Relaxed surfaces of NdYCa2Li2F12 (P3)

Miller indices refer to the conventional cell with roughly a = 5.7 Å, c = 7.4 Å. A slab's termination, or an adsorbate's site, needn't be the most stable one. Unless it was free, the lattice is the bulk crystal's, which may come from another functional.

A (10-10) slab (6 Ca, 36 F, 6 Li, 3 Nd and 3 Y atoms), relaxed in r2SCAN with the first 22 atoms held:
54
Lattice="5.7485 0 0 0 7.3519 0 0 0 30.5203" pbc="T T F"
F 3.901 0.864 12.738
F 3.824 4.554 12.804
Li 0 3.7 13.178
Li 0 7.305 13.178
F 1.936 2.824 13.623
F 1.936 6.393 13.627
F 4.395 2.824 14.632
F 4.391 6.393 14.629
Nd 2.874 0.934 14.837
Y 2.874 4.611 14.837
F 0.544 0.864 14.997
F 0.639 4.554 15.031
F 2.291 2.824 16.256
F 2.296 6.393 16.254
Ca 0 2.734 16.496
Ca 0 6.358 16.496
F 4.16 4.554 16.676
F 4.179 0.864 16.775
F 1.026 0.864 17.717
F 0.949 4.554 17.782
Li 2.874 3.7 18.156
Li 2.874 7.305 18.156
F 1.819 0.907 7.888
Li 2.992 2.272 8.501
F 4.863 2.842 8.488
F 4.86 6.34 8.496
Li 2.99 6.903 8.506
F 1.564 2.957 9.533
F 1.565 6.199 9.534
Nd 0.163 0.914 9.597
F 3.54 0.92 9.831
Y 5.689 4.588 9.876
F 3.558 4.579 10.187
F 5.196 2.724 11.129
F 5.203 6.478 11.135
F 1.432 0.864 11.534
Ca 2.909 2.746 11.594
Ca 2.907 6.349 11.601
F 1.215 4.542 11.688
F 4.799 2.805 18.516
F 4.806 6.394 18.518
F 1.478 2.828 19.586
F 1.481 6.39 19.574
Y 5.673 4.601 19.836
F 3.442 0.839 19.918
Nd 0.021 0.923 19.875
F 3.445 4.556 19.873
F 5.031 2.744 21.141
F 5.052 6.425 21.14
Ca 2.788 2.913 21.49
F 1.228 4.595 21.544
Ca 2.799 6.267 21.462
F 1.571 0.919 21.742
F 3.511 4.594 22.674

A (10-10) slab (6 Ca, 36 F, 6 Li, 3 Nd and 3 Y atoms), relaxed in r2SCAN with the first 18 atoms held:
54
Lattice="5.7485 0 0 0 7.3519 0 0 0 29.5135" pbc="T T F"
F 3.901 0.864 12.738
F 3.824 4.554 12.804
Li 0 3.7 13.178
Li 0 7.305 13.178
F 1.936 2.824 13.623
F 1.936 6.393 13.627
F 4.395 2.824 14.632
F 4.391 6.393 14.629
Nd 2.874 0.934 14.837
Y 2.874 4.611 14.837
F 0.544 0.864 14.997
F 0.639 4.554 15.031
F 2.291 2.824 16.256
F 2.296 6.393 16.254
Ca 0 2.734 16.496
Ca 0 6.358 16.496
F 4.16 4.554 16.676
F 4.179 0.864 16.775
Li 0.978 6.35 7.623
F 0.911 0.784 7.698
F 1.294 4.586 7.943
Li 2.782 3.583 8.469
F 4.947 6.246 8.56
F 4.667 2.909 8.678
Nd 5.678 0.932 9.7
F 1.465 2.777 9.706
F 1.413 6.398 9.722
Y 5.724 4.576 9.807
F 3.447 4.555 10.129
F 3.414 0.905 10.159
F 5.145 2.828 11.343
F 5.12 6.385 11.298
Ca 2.861 2.712 11.441
Ca 2.844 6.391 11.374
F 1.25 4.544 11.797
F 1.244 0.86 11.893
Li 2.844 3.726 17.789
Li 2.864 7.298 17.799
F 1.084 0.852 17.854
F 1.002 4.551 17.913
F 4.871 2.825 18.758
F 4.867 6.384 18.758
F 1.55 2.826 19.722
F 1.55 6.374 19.724
Nd 0.097 0.922 19.914
Y 0.083 4.598 19.913
F 3.557 0.898 20.218
F 3.643 4.581 20.264
Ca 2.928 2.757 21.379
F 5.182 2.783 21.408
Ca 2.927 6.403 21.386
F 5.184 6.394 21.406
F 1.603 4.586 21.818
F 1.645 0.911 21.875

A (01-12) slab (8 Ca, 48 F, 8 Li, 4 Nd and 4 Y atoms), relaxed in r2SCAN with the first 28 atoms held:
72
Lattice="5.7485 0 0 0 12.3768 0 0 0 27.2409" pbc="T T F"
F 5.166 8.159 11.682
F 2.296 1.906 11.766
Ca 0 2.08 11.939
Ca 2.874 8.299 11.897
Li 0 10.207 12.106
Li 2.874 3.977 12.163
Nd 0 5.895 12.359
Y 2.874 12.083 12.359
F 3.418 5.982 12.511
F 0.639 12.206 12.52
F 1.936 10.045 13.075
F 4.81 3.797 13.163
F 4.16 1.152 13.497
F 1.304 7.412 13.567
F 4.395 10.857 13.674
F 1.517 4.604 13.758
F 3.901 8.17 14.126
F 0.949 2.042 14.154
F 2.291 12.164 14.639
F 5.17 5.911 14.724
Ca 2.874 6.084 14.896
Ca 0 12.304 14.854
Li 2.874 1.835 15.063
Li 0 7.982 15.12
Y 0 3.711 15.316
Nd 2.874 9.9 15.316
F 3.513 3.834 15.477
F 0.544 9.987 15.468
F 4.372 2.965 7.907
F 1.463 9.052 7.981
F 3.72 0.082 8.28
F 0.751 6.375 8.263
F 2.225 4.205 8.856
F 5.133 10.301 8.948
Ca 5.744 4.26 9.023
Ca 2.879 10.388 9.031
Li 2.498 6.073 9.187
Li 5.391 12.152 9.316
Nd 2.926 1.964 9.356
Y 0.064 8.156 9.378
F 3.588 8.18 9.428
F 0.608 1.999 9.491
F 4.779 5.997 10.142
F 1.905 12.14 10.175
F 1.335 9.51 10.633
F 4.208 3.38 10.689
F 1.532 6.853 10.71
F 4.39 0.603 10.803
F 1.023 4.158 11.232
F 3.824 10.407 11.241
F 4.825 1.661 16.033
F 1.934 7.787 16.086
F 1.288 5.173 16.542
F 1.502 2.513 16.608
F 4.204 11.396 16.615
F 4.365 8.618 16.677
F 3.974 6.088 17.14
F 1.164 12.249 17.059
F 5.076 3.758 17.674
F 2.194 9.883 17.734
Li 0.043 5.938 17.783
Li 2.91 12.13 17.762
Ca 2.793 3.892 17.912
Ca 5.653 9.968 17.991
Nd 0.007 1.487 18.247
Y 2.827 7.671 18.2
F 3.46 1.46 18.367
F 0.641 7.688 18.376
F 2.404 5.761 19.135
F 5.41 11.828 19.216
F 1.333 2.882 19.35
F 4.128 8.864 19.353

A (10-11) slab (6 Ca, 36 F, 6 Li, 3 Nd and 3 Y atoms), relaxed in r2SCAN with the first 21 atoms held:
54
Lattice="5.7485 0 0 2.8742 8.8789 0 0 0 29.2406" pbc="T T F"
F 6.775 4.258 12.029
Ca 5.748 6.491 12.067
F 1.517 1.688 12.573
F 4.16 7.897 13.236
Nd 5.748 3.139 13.806
F 5.17 0.777 13.919
F 3.418 2.991 13.9
F 4.811 5.385 13.86
Li 2.874 6.36 13.983
Ca 2.874 0.612 14.099
F 6.698 7.276 14.152
F 7.269 4.819 14.696
F 1.304 1.995 15.372
Y 5.748 6.183 15.868
F 4.81 8.338 15.865
Li 5.748 0.466 16.004
F 5.166 3.908 16.041
F 3.513 6.027 15.997
F 3.901 1.467 16.152
Ca 2.874 3.699 16.19
F 7.265 7.776 16.695
Li 5.347 5.593 7.708
F 3.975 6.7 7.736
F 4.495 4.192 8.441
F 6.544 5.571 9.1
Nd 3.011 5.872 9.578
F 7.569 8.139 9.786
Ca 5.929 3.389 10.015
F 2.41 3.616 10.006
Li 2.814 0.051 10.066
F 1.014 1.196 10.055
F 4.46 7.567 10.515
F 4.451 4.9 11.112
F 4.778 2.23 11.633
Y 5.741 0.068 11.684
Li 2.824 3.145 11.841
F 2.317 6.64 11.838
F 6.367 8.809 11.905
F 7.036 5.121 17.412
F 1.934 2.574 17.914
Nd 2.886 0.314 17.952
F 5.114 6.91 18.019
F 0.572 0.183 18.07
Li 5.726 3.724 18.103
F 3.867 4.492 18.224
Ca 2.838 6.679 18.305
F 4.349 2.085 18.703
F 7.269 8.287 19.537
Y 2.822 3.405 19.872
F 6.384 3.386 19.966
F 2.115 1.136 20.126
Ca 5.627 1.213 20.229
F 2.654 5.5 20.246
F 4.129 2.522 21.327

A (0001) slab (4 Ca, 24 F, 4 Li, 2 Nd and 2 Y atoms), relaxed in r2SCAN with the first 18 atoms held:
36
Lattice="5.7485 0 0 -2.8742 4.9783 0 0 0 28.4763" pbc="T T F"
Ca 2.874 1.659 11.488
F -0.583 1.9 11.578
F 1.521 3.524 11.578
F -0.938 4.533 11.578
Li 0 0 12.453
F 3.824 0.374 13.308
F 1.286 1.48 13.308
F 3.513 3.124 13.308
Y 0 3.319 13.364
Ca 2.874 1.659 15.112
F -0.579 1.902 15.147
F 1.517 3.526 15.147
F -0.938 4.529 15.147
Li 0 0 16.059
F 3.901 0.439 16.97
F 1.304 1.381 16.97
F 3.418 3.158 16.97
Nd 0 3.319 17.04
F -0.64 1.731 7.84
F 1.696 3.558 7.84
F -1.055 4.668 7.84
Ca 2.874 1.659 8.006
Li 0 0 8.49
Nd 0 3.319 9.536
F 3.835 0.433 9.708
F 1.331 1.441 9.708
F 3.456 3.105 9.708
Ca 2.874 1.659 18.63
F -0.741 2.002 19.058
F 1.511 3.335 19.058
F -0.77 4.619 19.058
Y 0 3.319 20.709
F 0.887 1.545 21.44
F -1.98 3.437 21.44
F 1.093 4.974 21.44
Li 0 0 21.501
